Relaxed surfaces of BeTa2O6 (P42/mnm)

Miller indices refer to the conventional cell with roughly a = 4.6 Å, c = 8.9 Å. A slab's termination, or an adsorbate's site, needn't be the most stable one. Unless it was free, the lattice is the bulk crystal's, which may come from another functional.

A (100) slab (6 Be, 36 O and 12 Ta atoms), relaxed in r2SCAN with the first 20 atoms held:
54
Lattice="4.6069 0 0 0 8.8055 0 0 0 28.2704" pbc="T T F"
O 3.23 0 11.607
O 0.893 1.406 12.09
O 0.927 4.403 12.057
O 0.893 7.399 12.09
Be 0 0 12.983
Ta 0 2.911 12.983
Ta 0 5.894 12.983
O 3.714 1.406 13.877
O 3.68 4.403 13.91
O 3.714 7.399 13.877
O 1.377 0 14.36
O 1.41 2.996 14.394
O 1.41 5.809 14.394
Ta 2.303 1.491 15.287
Be 2.303 4.403 15.287
Ta 2.303 7.314 15.287
O 3.23 0 16.214
O 3.197 2.996 16.18
O 3.197 5.809 16.18
O 0.927 4.403 16.664
O 0.477 4.403 7.235
O 0.849 1.394 7.431
O 0.849 7.411 7.431
Be 1.054 0 8.037
Ta 0.091 2.832 8.318
Ta 0.091 5.974 8.318
O 3.364 1.674 9.083
O 3.364 7.131 9.083
O 3.557 4.403 9.192
O 1.402 0 9.668
O 1.176 2.864 9.792
O 1.176 5.942 9.792
Ta 2.308 1.504 10.647
Ta 2.308 7.302 10.647
Be 3.169 4.403 10.664
O 3.252 3.026 11.494
O 3.252 5.78 11.494
O 0.948 1.377 16.777
O 0.948 7.429 16.777
Be 0.866 0 17.607
Ta 0.005 2.899 17.624
Ta 0.005 5.907 17.624
O 3.479 1.539 18.478
O 3.479 7.266 18.478
O 3.705 4.403 18.602
O 1.254 0 19.078
O 1.061 2.728 19.187
O 1.061 6.077 19.187
Ta 2.394 1.571 19.953
Ta 2.394 7.234 19.953
Be 3.358 4.403 20.233
O 3.153 3.009 20.84
O 3.153 5.797 20.84
O 2.78 0 21.035

A (101) slab (6 Be, 36 O and 12 Ta atoms), relaxed in r2SCAN with the first 18 atoms held:
54
Lattice="4.6069 0 0 0 9.9378 0 0 0 25.9509" pbc="T T F"
O 0.893 4.835 11.532
O 1.41 9.804 11.532
Ta 0 3.087 11.626
Ta 2.303 8.056 11.626
O 3.68 1.336 11.755
O 3.23 6.305 11.755
O 1.41 2.358 12.836
O 0.893 7.327 12.836
Be 2.303 0.698 12.975
Be 0 5.667 12.975
O 3.714 4.006 13.115
O 3.197 8.975 13.115
O 0.927 0.059 14.195
O 1.377 5.028 14.195
Ta 2.303 3.277 14.325
Ta 0 8.246 14.325
O 3.197 1.53 14.419
O 3.714 6.498 14.419
O 3.602 4.858 6.687
O 3.309 9.827 6.687
O 1.981 2.666 6.879
O 0.322 7.635 6.879
Be 2.415 4.065 7.265
Be 4.496 9.034 7.265
Ta 2.235 1.014 7.662
Ta 0.069 5.983 7.662
O 1.546 4.915 8.325
O 0.757 9.884 8.325
O 3.23 1.29 9.105
O 3.681 6.259 9.105
O 0.856 2.217 10.133
O 1.448 7.186 10.133
Ta 0.021 0.445 10.305
Ta 2.282 5.414 10.305
O 3.281 3.832 10.379
O 3.629 8.801 10.379
Ta 4.586 0.951 15.646
O 0.978 2.533 15.572
Ta 2.325 5.92 15.646
O 1.325 7.501 15.572
O 3.159 4.147 15.817
O 3.751 9.116 15.817
O 1.377 0.105 16.846
O 0.926 5.074 16.846
O 3.85 1.45 17.626
O 3.061 6.418 17.626
Ta 2.372 0.381 18.289
Ta 4.538 5.35 18.289
Be 0.111 2.299 18.686
Be 2.192 7.268 18.686
O 4.284 3.698 19.072
O 2.626 8.667 19.072
O 1.298 1.507 19.264
O 1.005 6.475 19.264
